Relaxed point defects in KHgSbS3 (C2/c)

Each is one defect in a periodic cell, named by the atoms that it adds and removes. Nearby atoms may have rearranged, and its site needn't be the most stable one. Unless it was free, the lattice is the bulk crystal's, which may come from another functional.

One S vacancy (Hg16K16S47Sb16, charge +2), loosely relaxed in r2SCAN+rVV10:
95
Lattice="9.0158 -8.5815 -0.2021 9.0158 8.5815 -0.2021 4.6757 0 16.2816" pbc="T T T"
K 14.529 2.77 0.921
K 5.501 2.674 1.118
K 9.99 7.012 1.085
K 10.044 -1.514 1.221
Sb 14.742 -1.428 1.17
S 12.761 0.047 1.311
S 16.524 0.262 1.3
Sb 10.131 2.865 1.264
Sb 10.196 -5.697 1.372
Sb 5.625 -1.438 1.404
S 11.972 4.492 1.404
S 8.26 -4.153 1.549
S 12.014 -4.01 1.482
S 7.476 0.182 1.502
S 8.183 4.347 1.5
S 3.681 0.064 1.673
S 14.786 -2.048 3.49
S 10.242 -6.377 3.643
S 10.214 2.133 3.552
S 5.717 -2.081 3.73
Hg 12.486 0.54 3.693
Hg 16.987 0.581 3.703
Hg 12.757 -3.866 3.786
Hg 12.437 4.958 3.798
Hg 7.638 -4.016 3.896
Hg 7.875 0.765 3.896
Hg 7.951 4.791 3.92
S 14.676 2.238 3.999
Hg 3.393 0.373 4.076
S 10.146 6.476 4.154
S 5.629 2.221 4.26
S 17.382 0.228 6.109
S 12.256 0.27 6.133
S 12.878 -4.045 6.22
S 12.915 4.579 6.213
S 7.658 -4.221 6.336
S 8.396 0.374 6.349
Sb 14.682 2.889 6.318
S 7.617 4.426 6.348
S 3.13 0.049 6.488
Sb 10.175 7.151 6.46
K 14.849 -1.523 6.554
Sb 5.717 2.891 6.58
K 10.342 2.922 6.586
K 10.364 -5.855 6.681
K 5.898 -1.496 6.771
Sb 10.321 -1.057 6.816
K 16.887 1.575 9.061
S 10.626 -0.271 9.196
K 12.364 5.9 9.183
Sb 17.078 -2.882 9.324
Sb 12.59 1.397 9.302
Sb 12.498 -7.112 9.428
K 12.499 -2.934 9.366
S 19.577 -0.029 9.424
K 7.933 1.494 9.389
S 15.171 -4.423 9.53
Sb 8.038 -2.877 9.509
S 14.386 -0.267 9.516
S 15.07 4.248 9.501
S 9.885 4.05 9.649
S 9.846 -4.501 9.662
S 5.309 -0.167 9.796
S 17.101 -2.22 11.636
S 12.428 1.924 11.606
S 12.576 -6.427 11.735
S 7.939 -2.115 11.807
Hg 19.279 -0.529 11.844
Hg 14.972 -0.469 11.902
Hg 14.686 3.807 11.886
Hg 14.891 -4.787 11.971
Hg 10.254 -5.061 12.077
S 16.964 2.099 12.144
Hg 10.234 3.641 12.055
Hg 5.53 -0.453 12.228
S 12.422 6.347 12.249
S 12.48 -2.042 12.319
Hg 10.15 -1.216 12.394
S 7.949 2.04 12.404
S 15.242 -0.203 14.339
S 19.011 -0.035 14.265
S 14.401 4.11 14.291
S 14.471 -4.293 14.365
S 10.669 4.019 14.448
S 10.662 -4.434 14.467
Sb 17.061 1.452 14.463
Sb 12.497 5.661 14.546
Sb 12.522 -2.838 14.616
S 6.099 -0.239 14.599
K 17.207 -2.711 14.721
S 9.867 -0.072 14.698
Sb 7.939 1.413 14.718
K 12.614 1.433 14.69
K 12.658 -6.946 14.818
K 8.034 -2.795 14.927

One S vacancy (Hg16K16S47Sb16, charge -2), loosely relaxed in r2SCAN+rVV10:
95
Lattice="9.0158 -8.5815 -0.2021 9.0158 8.5815 -0.2021 4.6757 0 16.2816" pbc="T T T"
K 14.616 2.808 1.049
K 10.002 6.962 1.061
Sb 14.757 -1.387 1.247
K 5.421 2.814 1.205
Sb 10.195 -5.528 1.259
S 8.246 -4.115 1.307
S 16.585 0.265 1.309
Sb 10.195 2.799 1.293
S 12.003 -3.879 1.429
Sb 5.537 -1.425 1.391
K 10.013 -1.374 1.37
S 12 4.465 1.41
S 12.833 0.124 1.495
S 7.355 0.227 1.451
S 8.225 4.282 1.515
S 3.608 0.108 1.551
S 14.819 -2.136 3.516
S 10.243 1.977 3.521
S 10.203 -6.212 3.598
S 5.618 -2.111 3.669
Hg 17.01 0.815 3.716
Hg 12.039 -2.817 3.83
Hg 12.448 4.949 3.834
Hg 7.713 0.554 3.905
Hg 7.937 4.675 3.941
Hg 3.297 0.621 3.976
Hg 12.736 0.601 3.966
Hg 8.486 -3.15 4.054
S 14.775 2.355 4.085
S 10.129 6.443 4.118
S 5.603 2.164 4.209
Sb 10.371 -1.843 5.875
S 8.582 -0.073 6.095
S 17.393 0.208 6.114
S 12.93 -4.133 6.281
S 12.197 -0.024 6.292
S 12.809 4.5 6.27
S 3.122 0.062 6.409
S 7.683 4.242 6.365
Sb 10.197 7.144 6.408
Sb 5.648 2.812 6.534
Sb 14.635 2.825 6.459
K 14.893 -1.633 6.574
K 10.368 2.576 6.576
K 10.333 -5.816 6.659
K 5.881 -1.588 6.686
S 7.547 -4.354 6.799
K 12.339 -2.747 9.124
K 16.857 1.561 9.095
K 7.867 1.515 9.173
K 12.348 5.832 9.207
Sb 17.044 -2.882 9.346
Sb 12.527 -7.172 9.448
S 19.575 -0.076 9.428
Sb 12.475 1.362 9.435
S 15.087 -4.372 9.495
Sb 7.932 -2.986 9.481
S 14.338 -0.243 9.584
S 10.528 -0.149 9.585
S 9.838 4.038 9.632
S 14.988 4.134 9.648
S 9.826 -4.55 9.696
S 5.335 -0.255 9.735
S 17.07 -2.198 11.641
S 12.57 -6.505 11.74
S 12.513 2.036 11.75
S 8.041 -2.286 11.84
Hg 14.762 -4.75 11.898
Hg 19.262 -0.457 11.85
Hg 14.707 -0.669 12.013
Hg 10.247 -0.572 12.005
Hg 10.258 3.543 12.046
Hg 10.268 -4.843 12.098
Hg 5.862 -0.718 12.128
Hg 14.744 3.866 12.05
S 16.961 2.102 12.207
S 12.473 -2.252 12.266
S 7.961 2.038 12.307
S 12.459 6.409 12.283
S 14.516 -4.394 14.308
S 18.992 -0.071 14.278
S 15.189 -0.222 14.424
S 9.964 -0.112 14.428
S 14.424 4.236 14.446
S 10.721 -4.518 14.499
Sb 17.039 1.42 14.49
S 10.651 4.069 14.467
Sb 12.585 -2.894 14.614
S 6.19 -0.231 14.562
Sb 8.03 1.401 14.622
Sb 12.458 5.731 14.573
K 17.156 -2.708 14.731
K 12.701 -7.015 14.824
K 12.636 1.552 14.816
K 8.157 -2.769 14.903

One K vacancy (Hg16K15S48Sb16, charge -1), relaxed in r2SCAN+rVV10:
95
Lattice="9.0158 -8.5815 -0.2021 9.0158 8.5815 -0.2021 4.6757 0 16.2816" pbc="T T T"
K 14.53 2.728 0.968
K 10.03 -1.556 1.078
K 10.028 7.033 1.087
K 5.522 2.723 1.168
Sb 10.206 -5.738 1.311
Sb 14.69 -1.476 1.267
S 16.503 0.2 1.312
Sb 10.136 2.857 1.327
S 12.024 -4.064 1.411
Sb 5.675 -1.45 1.413
S 12.75 0.036 1.426
S 11.983 4.494 1.411
S 8.248 -4.253 1.502
S 7.497 0.205 1.498
S 3.73 0.045 1.617
S 8.203 4.373 1.552
S 10.232 -6.442 3.59
S 14.748 -2.018 3.601
S 10.25 2.141 3.599
S 5.737 -2.13 3.704
Hg 16.855 0.522 3.746
Hg 12.505 -3.659 3.815
Hg 12.42 4.899 3.824
Hg 7.951 -3.839 3.934
Hg 12.519 0.382 3.878
Hg 7.928 0.64 3.918
S 14.627 2.223 4.011
Hg 7.863 4.814 3.988
S 10.14 -2.134 4.125
Hg 3.425 0.484 4.054
S 10.126 6.452 4.139
S 5.636 2.163 4.23
S 17.291 0.142 6.125
S 12.859 -4.132 6.199
S 12.869 4.494 6.228
S 12.181 -0.014 6.282
S 8.365 0.189 6.321
Sb 14.685 2.825 6.318
S 7.624 -4.253 6.36
Sb 10.2 -1.455 6.418
S 7.631 4.299 6.392
Sb 10.122 7.123 6.44
S 3.093 0.016 6.472
Sb 5.673 2.84 6.541
K 10.323 -5.901 6.65
K 10.356 2.687 6.663
K 5.829 -1.566 6.767
K 12.503 -2.614 8.998
K 16.89 1.573 9.055
K 12.36 5.853 9.198
Sb 16.972 -2.83 9.279
K 7.87 1.564 9.294
S 19.586 -0.047 9.413
Sb 12.525 -7.133 9.451
S 15.068 -4.378 9.539
Sb 8.044 -2.83 9.538
Sb 12.543 1.463 9.451
S 15.106 4.25 9.518
S 9.897 -4.451 9.642
S 14.379 -0.155 9.602
S 10.591 -0.039 9.62
S 9.809 4.107 9.634
S 5.333 -0.21 9.761
S 17.063 -2.189 11.61
S 12.553 2.154 11.748
S 12.58 -6.495 11.757
S 8.073 -2.177 11.843
Hg 19.241 -0.483 11.826
Hg 14.777 3.832 11.937
Hg 10.31 -4.899 12.039
Hg 14.78 -4.725 11.954
Hg 14.784 -0.555 11.982
Hg 10.299 -0.479 12.037
Hg 10.25 3.709 12.035
S 12.467 -2.212 12.231
Hg 5.77 -0.61 12.167
S 16.988 2.12 12.167
S 12.469 6.414 12.274
S 7.967 2.106 12.375
S 18.984 -0.056 14.259
S 14.474 -4.337 14.371
S 15.221 -0.199 14.385
S 14.474 4.245 14.362
S 10.707 -4.506 14.461
Sb 12.524 -2.838 14.54
S 9.984 -0.067 14.463
Sb 17.053 1.457 14.467
S 10.7 4.084 14.456
S 6.208 -0.211 14.577
Sb 12.524 5.739 14.57
K 17.19 -2.723 14.698
Sb 8.041 1.439 14.666
K 12.688 -7.023 14.819
K 12.684 1.569 14.808
K 8.174 -2.737 14.912

One Hg vacancy (Hg15K16S48Sb16, charge -2), loosely relaxed in r2SCAN+rVV10:
95
Lattice="9.0158 -8.5815 -0.2021 9.0158 8.5815 -0.2021 4.6757 0 16.2816" pbc="T T T"
Sb 10.197 -5.661 1.14
S 8.316 -4.188 1.114
K 14.638 2.88 1.148
K 9.996 7.022 1.067
K 10.073 -1.535 1.163
Sb 14.678 -1.387 1.224
K 5.512 2.685 1.176
S 12.074 -4.047 1.337
S 16.509 0.244 1.307
Sb 10.193 2.833 1.331
Sb 5.684 -1.51 1.439
S 11.983 4.495 1.408
S 3.726 0.005 1.549
S 12.769 0.146 1.464
S 7.492 0.173 1.503
S 8.218 4.319 1.505
S 10.207 -6.328 3.477
S 14.736 -2.117 3.507
S 10.232 2.143 3.616
S 5.794 -2.257 3.682
Hg 16.946 0.841 3.706
Hg 12.346 -3.534 3.794
Hg 12.522 5.053 3.825
Hg 3.315 0.548 3.932
Hg 7.926 0.521 3.909
Hg 12.539 0.551 3.911
Hg 7.926 4.72 3.92
S 10.069 -2.246 4.147
S 10.145 6.466 4.121
S 5.635 2.143 4.217
S 14.673 2.25 4.152
S 17.383 0.24 6.103
S 12.893 -4.087 6.205
S 12.137 0.006 6.297
S 8.368 0.173 6.312
S 7.641 4.32 6.338
S 12.799 4.532 6.28
Sb 10.175 -1.511 6.391
S 3.092 0.143 6.382
Sb 10.195 7.189 6.407
K 10.241 -5.705 6.491
Sb 5.667 2.832 6.502
Sb 14.674 2.917 6.489
K 14.876 -1.56 6.567
S 7.547 -4.198 6.727
K 5.794 -1.543 6.672
K 10.348 2.683 6.662
K 16.867 1.588 9.092
K 12.345 -2.713 9.179
K 12.354 5.852 9.222
Sb 17.073 -2.829 9.32
K 7.843 1.552 9.263
Sb 12.512 -7.151 9.424
S 15.095 -4.317 9.418
Sb 7.92 -2.969 9.441
S 19.573 -0.064 9.418
Sb 12.487 1.421 9.475
S 14.334 -0.2 9.584
S 10.535 -0.079 9.632
S 9.841 4.072 9.643
S 9.827 -4.527 9.659
S 5.324 -0.232 9.722
S 14.992 4.162 9.681
S 17.075 -2.166 11.615
S 12.573 -6.481 11.713
Hg 14.748 -4.693 11.811
S 8.052 -2.258 11.828
Hg 19.285 -0.433 11.844
S 12.533 2.066 11.788
Hg 14.676 -0.685 12.014
Hg 10.269 -4.804 12.065
Hg 5.866 -0.687 12.115
Hg 10.269 -0.625 12.053
Hg 10.271 3.546 12.064
Hg 14.801 3.887 12.093
S 16.967 2.102 12.201
S 12.479 -2.257 12.288
S 7.993 2.073 12.329
S 12.468 6.417 12.294
S 14.553 -4.421 14.222
S 18.992 -0.069 14.269
S 15.21 -0.233 14.41
S 10.707 -4.526 14.473
S 6.198 -0.201 14.547
S 9.992 -0.077 14.471
Sb 17.042 1.426 14.488
S 10.692 4.071 14.489
S 14.453 4.265 14.485
Sb 8.044 1.424 14.642
Sb 12.476 5.752 14.588
Sb 12.616 -2.966 14.676
K 17.194 -2.735 14.68
K 12.679 -6.996 14.822
K 12.689 1.551 14.849
K 8.187 -2.714 14.93

One Sb vacancy (Hg16K16S48Sb15, charge -3), loosely relaxed in r2SCAN+rVV10:
95
Lattice="9.0158 -8.5815 -0.2021 9.0158 8.5815 -0.2021 4.6757 0 16.2816" pbc="T T T"
K 14.575 2.757 1.005
K 10.031 7.027 1.081
Sb 14.675 -1.403 1.227
S 16.533 0.212 1.247
K 5.502 2.737 1.189
Sb 10.162 -5.638 1.311
K 10.054 -1.574 1.279
Sb 10.217 2.821 1.292
Sb 5.695 -1.452 1.428
S 8.249 4.322 1.436
S 12.02 4.503 1.361
S 12.013 -4.056 1.457
S 12.73 0.09 1.5
S 8.232 -4.187 1.592
S 3.724 0.013 1.556
S 7.522 0.201 1.566
S 14.768 -2.185 3.461
S 10.239 -6.446 3.592
S 10.271 2.192 3.563
S 5.715 -2.211 3.682
Hg 16.9 0.804 3.702
Hg 12.41 4.818 3.819
Hg 7.937 4.7 3.885
Hg 12.09 -3.413 4.013
Hg 12.381 0.264 3.987
Hg 8.012 0.377 4.011
Hg 3.5 0.63 4.027
S 14.752 2.263 3.982
S 5.519 2.274 4.141
S 10.155 6.454 4.086
Hg 8.275 -3.474 4.192
S 10.15 -1.814 4.371
S 17.403 0.174 6.106
S 12.905 -4.115 6.246
S 12.818 4.383 6.223
Sb 14.575 2.631 6.328
S 7.661 4.339 6.317
S 12.627 0.461 6.377
S 7.822 0.588 6.375
Sb 10.188 7.1 6.382
S 7.637 -4.324 6.484
K 14.876 -1.639 6.489
S 3.143 -0.016 6.458
Sb 5.811 2.676 6.469
K 10.375 -5.837 6.616
K 10.274 2.513 6.617
K 5.865 -1.702 6.709
K 12.269 -2.583 8.897
K 16.862 1.616 8.995
K 12.33 5.833 9.121
Sb 17.016 -2.873 9.339
K 7.826 1.525 9.327
Sb 12.508 -7.172 9.411
S 19.552 -0.073 9.409
Sb 12.531 1.425 9.429
S 15.033 -4.332 9.51
Sb 8.01 -2.874 9.476
S 15.056 4.231 9.53
S 9.86 -4.498 9.648
S 14.367 -0.216 9.58
S 10.556 -0.04 9.603
S 9.818 4.043 9.645
S 5.3 -0.257 9.746
S 17.074 -2.219 11.647
S 12.557 -6.518 11.725
S 8.065 -2.196 11.81
Hg 19.253 -0.462 11.822
S 12.575 2.073 11.773
Hg 14.726 -4.714 11.91
Hg 14.762 3.86 11.94
Hg 10.312 -4.882 12.04
Hg 14.757 -0.614 11.981
Hg 10.289 -0.421 12.014
Hg 10.304 3.61 12.043
Hg 5.804 -0.673 12.14
S 12.465 -2.232 12.229
S 16.972 2.11 12.157
S 12.461 6.393 12.252
S 7.962 2.113 12.388
S 18.981 -0.073 14.245
S 14.479 -4.379 14.333
S 15.2 -0.231 14.39
S 10.003 -0.078 14.44
Sb 17.036 1.424 14.448
S 14.483 4.246 14.361
S 10.71 -4.523 14.466
S 10.692 4.073 14.468
Sb 12.543 -2.867 14.551
S 6.198 -0.236 14.565
Sb 12.516 5.725 14.555
Sb 8.035 1.402 14.673
K 12.688 -7.04 14.813
K 17.166 -2.743 14.774
K 8.199 -2.719 14.91
K 12.693 1.575 14.889

One interstitial S atom (Hg16K16S49Sb16, charge -2), relaxed in r2SCAN+rVV10:
97
Lattice="9.0158 -8.5815 -0.2021 9.0158 8.5815 -0.2021 4.6757 0 16.2816" pbc="T T T"
Sb 14.725 -1.363 0.942
K 14.531 2.717 1.004
K 5.544 2.769 1.115
K 10.057 -1.55 1.165
Sb 10.192 -5.744 1.325
K 10.091 7.073 1.326
S 12.012 -4.08 1.4
Sb 5.733 -1.46 1.415
S 16.501 0.311 1.418
Sb 10.196 2.805 1.415
S 8.241 -4.239 1.54
S 3.789 0.055 1.538
S 12.716 0.091 1.522
S 7.521 0.214 1.499
S 12.017 4.481 1.495
S 8.262 4.255 1.624
S 10.233 -6.471 3.591
S 14.826 -2.039 3.565
S 5.75 -2.111 3.716
S 10.272 2.083 3.693
Hg 12.703 -3.521 3.754
Hg 16.763 0.44 3.825
Hg 12.505 0.27 3.922
Hg 3.404 0.477 3.95
Hg 7.937 0.718 3.924
Hg 12.417 4.91 3.894
Hg 7.94 -3.867 3.965
Hg 7.82 4.795 3.997
S 14.595 2.228 4.109
S 10.183 -2.213 4.195
S 5.644 2.188 4.215
S 10.121 6.399 4.269
S 12.854 -4.129 6.225
S 17.351 0.216 6.18
S 12.156 -0.028 6.337
S 8.381 0.183 6.339
S 12.886 4.541 6.308
S 7.639 -4.222 6.405
S 3.177 0.087 6.379
Sb 14.693 2.868 6.387
S 7.633 4.259 6.442
Sb 10.167 -1.498 6.469
Sb 5.645 2.811 6.543
Sb 10.236 7.21 6.537
K 14.869 -1.666 6.637
K 10.331 -5.885 6.659
K 10.38 2.716 6.671
K 5.849 -1.539 6.764
S 19.564 0.137 9.083
K 16.843 1.62 9.148
K 12.358 -2.706 9.206
K 7.855 1.623 9.203
K 12.349 5.914 9.194
Sb 12.532 -7.079 9.32
Sb 17.016 -2.797 9.345
S 15.067 -4.306 9.482
Sb 12.506 1.461 9.462
Sb 8.027 -2.787 9.592
S 14.339 -0.185 9.628
S 10.552 -0.047 9.627
S 9.819 4.127 9.591
S 15.09 4.265 9.598
S 9.821 -4.471 9.694
S 5.348 -0.177 9.737
S 12.564 -6.428 11.653
S 16.993 -2.206 11.662
S 12.528 2.192 11.715
Hg 14.719 -4.707 11.898
S 8.053 -2.14 11.881
Hg 18.986 -0.232 11.935
Hg 14.739 -0.567 12.044
Hg 10.262 -0.478 12.047
Hg 10.071 3.579 11.993
Hg 15.079 3.778 11.967
S 11.98 6.981 11.989
Hg 10.328 -4.878 12.08
Hg 5.659 -0.382 12.175
S 12.454 -2.205 12.296
S 17.391 1.664 12.294
S 7.874 2.038 12.256
Sb 12.598 5.376 13.754
S 14.419 -4.458 14.342
S 15.168 3.579 14.319
S 10.552 4.045 14.36
S 10.668 -4.504 14.498
S 15.13 -0.28 14.463
S 10.01 -0.022 14.459
Sb 12.534 -2.896 14.596
S 6.241 -0.142 14.551
Sb 8.06 1.489 14.587
K 12.555 -7.242 14.72
K 17.093 -2.798 14.708
Sb 16.94 1.413 14.739
S 18.88 -0.203 14.819
K 12.7 1.627 14.804
K 8.135 -2.663 15.004
S 12.65 6.809 15.581

One interstitial K atom (Hg16K17S48Sb16, charge +1), loosely relaxed in r2SCAN+rVV10:
97
Lattice="9.0158 -8.5815 -0.2021 9.0158 8.5815 -0.2021 4.6757 0 16.2816" pbc="T T T"
K 10.157 0.653 0.624
K 14.283 2.715 0.966
K 9.903 -2.196 1.056
Sb 14.767 -1.571 1.25
K 5.708 2.766 1.158
K 10.051 7.44 1.233
Sb 10.19 -5.937 1.362
S 12.042 -4.31 1.431
Sb 5.608 -1.473 1.428
S 12.748 -0.179 1.37
S 16.367 0.265 1.351
Sb 10.13 3.588 1.355
S 8.132 -4.561 1.525
S 7.48 0.125 1.47
S 12.093 4.988 1.54
S 3.828 0.184 1.672
S 8.117 4.87 1.728
S 10.236 2.327 3.412
S 14.633 -2.085 3.586
S 10.22 -6.571 3.652
S 5.848 -2.051 3.748
Hg 12.405 -3.762 3.823
Hg 12.464 0.43 3.755
Hg 16.81 0.595 3.774
Hg 7.912 -3.973 3.919
Hg 7.844 0.58 3.884
S 14.559 2.217 4.023
Hg 12.538 5.153 3.994
S 10.101 -2.191 4.087
Hg 3.516 0.485 4.115
S 5.661 2.249 4.247
Hg 7.841 4.921 4.185
S 10.141 6.498 4.241
S 12.842 -4.098 6.242
S 12.093 0.055 6.155
S 17.329 0.216 6.161
S 7.605 -4.285 6.347
S 8.365 0.225 6.251
Sb 14.656 2.819 6.345
S 12.872 4.506 6.338
Sb 10.164 -1.459 6.372
S 3.167 0.068 6.527
K 10.326 2.748 6.509
S 7.597 4.305 6.537
Sb 10.187 7.202 6.517
K 14.807 -1.584 6.604
Sb 5.628 2.819 6.575
K 10.326 -5.86 6.683
K 5.867 -1.59 6.846
K 16.872 1.573 9.048
K 12.363 -2.735 9.226
Sb 17.013 -2.869 9.324
Sb 12.441 1.415 9.302
K 7.864 1.585 9.281
K 12.369 5.849 9.253
S 14.316 -0.193 9.419
S 19.601 -0.027 9.409
S 15.121 4.27 9.422
Sb 12.549 -7.121 9.464
Sb 8.071 -2.832 9.508
S 9.865 -4.505 9.626
S 15.052 -4.351 9.553
S 10.517 -0.098 9.59
S 9.826 4.082 9.613
S 5.348 -0.199 9.779
S 12.553 2.231 11.531
S 17.101 -2.215 11.629
S 12.587 -6.467 11.771
S 8.048 -2.203 11.818
Hg 14.841 -0.674 11.755
Hg 19.322 -0.494 11.812
Hg 14.805 3.889 11.826
Hg 10.321 -4.911 12.025
Hg 14.796 -4.763 11.984
Hg 10.168 -0.486 12.015
Hg 10.227 3.698 12.026
S 17.039 2.1 12.069
Hg 5.76 -0.571 12.181
S 12.455 -2.104 12.289
S 12.505 6.39 12.274
S 7.951 2.097 12.378
S 15.26 -0.323 14.169
S 19.033 -0.12 14.24
Sb 17.086 1.358 14.312
S 14.491 4.062 14.252
S 14.457 -4.336 14.41
K 12.579 1.366 14.388
S 10.731 4.01 14.441
S 10.654 -4.497 14.452
S 9.893 -0.124 14.468
Sb 12.596 5.628 14.534
Sb 12.482 -2.863 14.552
S 6.151 -0.203 14.595
K 17.236 -2.801 14.709
Sb 8.001 1.43 14.68
K 12.636 -6.987 14.847
K 8.087 -2.761 14.861

One interstitial Hg atom (Hg17K16S48Sb16, charge +2), relaxed in r2SCAN+rVV10:
97
Lattice="9.0158 -8.5815 -0.2021 9.0158 8.5815 -0.2021 4.6757 0 16.2816" pbc="T T T"
K 14.547 2.709 0.852
K 10.035 -1.612 0.997
K 5.482 2.649 1.018
K 10.012 7.029 0.974
Sb 14.645 -1.359 1.135
Sb 10.194 2.84 1.181
Sb 10.187 -5.727 1.264
Sb 5.708 -1.405 1.318
S 16.503 0.235 1.289
S 12.004 4.513 1.35
S 12.029 -4.098 1.407
S 12.697 0.12 1.45
S 8.234 4.325 1.406
S 8.23 -4.246 1.506
S 7.536 0.234 1.509
S 3.727 0.035 1.582
S 14.643 -2.011 3.478
S 10.239 -6.403 3.576
S 10.226 2.145 3.568
Hg 13.093 4.764 3.603
S 5.866 -2.025 3.663
Hg 16.938 0.684 3.688
Hg 7.092 4.523 3.67
Hg 12.308 -3.715 3.836
Hg 8.035 -3.911 3.931
Hg 12.59 0.351 3.89
Hg 7.798 0.485 3.947
Hg 3.372 0.432 3.975
S 14.613 2.258 4.016
S 10.138 -2.077 4.109
S 10.058 6.816 4.145
S 5.657 2.236 4.206
Hg 10.083 4.462 4.176
S 17.355 0.392 6.134
S 12.797 4.494 6.129
S 12.938 -4.03 6.206
S 7.696 4.338 6.237
S 7.594 -4.183 6.333
S 12.172 0.016 6.263
S 8.348 0.182 6.308
Sb 10.189 -1.462 6.426
S 3.153 0.2 6.424
Sb 14.668 2.898 6.36
Sb 10.179 7.365 6.543
K 14.945 -1.56 6.598
Sb 5.731 2.888 6.564
K 10.359 -5.722 6.674
K 5.778 -1.567 6.8
K 10.365 2.54 6.917
K 16.892 1.617 9.132
K 12.392 -2.693 9.208
K 12.368 5.822 9.217
Sb 17.037 -2.86 9.325
Sb 12.518 -7.116 9.426
S 19.583 -0.035 9.377
K 7.85 1.511 9.366
S 15.082 -4.344 9.49
Sb 8.027 -2.814 9.522
Sb 12.6 1.46 9.453
S 15.095 4.28 9.51
S 9.855 -4.46 9.644
S 14.4 -0.205 9.56
S 10.619 0.001 9.596
S 5.298 -0.212 9.732
S 9.835 4.068 9.653
S 17.091 -2.179 11.617
S 12.556 -6.478 11.73
S 12.605 2.143 11.737
S 8.069 -2.126 11.81
Hg 19.298 -0.554 11.829
Hg 14.754 -4.799 11.925
Hg 10.299 -4.856 12.036
Hg 14.8 -0.605 11.966
Hg 10.277 -0.489 12.03
Hg 14.804 3.769 11.955
Hg 5.742 -0.6 12.133
Hg 10.26 3.695 12.053
S 16.987 2.138 12.165
S 12.472 -2.145 12.259
S 12.466 6.387 12.255
S 7.948 2.132 12.366
S 18.982 -0.038 14.268
S 10.704 -4.48 14.444
S 14.464 -4.324 14.355
S 15.222 -0.205 14.37
S 14.468 4.248 14.404
S 6.17 -0.22 14.541
S 9.947 -0.035 14.473
Sb 17.038 1.453 14.45
S 10.695 4.069 14.45
Sb 12.524 -2.829 14.55
K 17.181 -2.75 14.647
Sb 7.981 1.439 14.65
Sb 12.505 5.731 14.559
K 12.665 1.535 14.738
K 12.679 -7.008 14.769
K 8.165 -2.733 14.829

One interstitial Sb atom (Hg16K16S48Sb17, charge +3), relaxed in r2SCAN+rVV10:
97
Lattice="9.0158 -8.5815 -0.2021 9.0158 8.5815 -0.2021 4.6757 0 16.2816" pbc="T T T"
K 9.949 7.125 0.829
K 14.498 2.813 0.881
K 5.471 2.652 1.007
K 10.049 -1.556 1.061
Sb 14.703 -1.273 1.059
Sb 10.19 -5.655 1.239
S 16.499 0.388 1.229
Sb 10.229 2.602 1.215
Sb 5.667 -1.386 1.26
S 12.056 -4.045 1.422
S 12.733 0.15 1.447
S 8.225 -4.192 1.531
S 3.686 0.054 1.525
S 7.488 0.242 1.473
S 11.751 4.526 1.847
S 8.464 4.356 1.879
S 14.716 -1.839 3.447
S 10.22 1.723 3.438
S 10.267 -6.308 3.566
S 5.897 -1.92 3.636
Hg 16.97 0.782 3.635
Hg 6.562 4.475 3.789
Hg 13.558 4.639 3.785
Hg 12.234 -3.758 3.877
Hg 12.538 0.234 3.908
Hg 3.321 0.433 3.911
Hg 7.85 0.4 3.939
Sb 10.037 4.607 3.863
Hg 8.097 -3.96 3.974
S 9.946 7.05 3.955
S 14.559 2.217 4.102
S 10.132 -2.125 4.168
S 5.683 2.147 4.255
S 17.349 0.456 6.096
S 12.991 -4.033 6.21
S 7.753 4.324 6.22
S 12.785 4.454 6.248
S 12.185 -0.06 6.3
S 8.331 0.12 6.334
S 7.581 -4.193 6.36
S 3.144 0.195 6.358
Sb 10.145 7.398 6.429
Sb 10.181 -1.498 6.5
Sb 14.667 2.876 6.481
K 14.992 -1.556 6.624
Sb 5.784 2.883 6.63
K 10.379 -5.704 6.69
K 5.744 -1.588 6.817
K 10.357 2.511 6.787
K 12.428 -2.699 9.226
K 16.933 1.602 9.156
K 12.377 5.802 9.243
Sb 17.066 -2.884 9.297
S 19.587 -0.076 9.313
Sb 12.498 -7.127 9.389
Sb 12.597 1.443 9.428
K 7.88 1.486 9.366
S 15.099 -4.36 9.455
Sb 8.044 -2.821 9.515
S 15.114 4.267 9.513
S 14.42 -0.198 9.57
S 10.629 -0.022 9.591
S 9.852 4.042 9.623
S 9.878 -4.453 9.65
S 5.297 -0.204 9.701
S 17.093 -2.203 11.599
S 12.539 -6.472 11.688
S 12.602 2.166 11.705
S 8.062 -2.113 11.799
Hg 19.27 -0.62 11.784
Hg 14.739 -4.807 11.895
Hg 10.301 -4.839 12.047
Hg 14.821 -0.568 11.973
Hg 10.277 -0.524 12.029
Hg 10.262 3.656 12.037
Hg 14.807 3.761 11.961
Hg 5.754 -0.545 12.09
S 17.004 2.152 12.175
S 12.483 -2.117 12.273
S 7.95 2.151 12.347
S 12.465 6.4 12.271
S 18.999 -0.048 14.246
S 14.461 -4.321 14.333
S 15.25 -0.198 14.381
S 14.453 4.229 14.421
S 10.688 -4.444 14.457
S 6.151 -0.177 14.49
S 9.918 -0.035 14.476
Sb 17.074 1.451 14.45
S 10.708 4.055 14.456
Sb 12.535 -2.816 14.556
K 17.18 -2.757 14.631
Sb 7.972 1.468 14.633
K 12.65 1.467 14.649
Sb 12.503 5.722 14.554
K 12.653 -6.966 14.712
K 8.123 -2.713 14.801
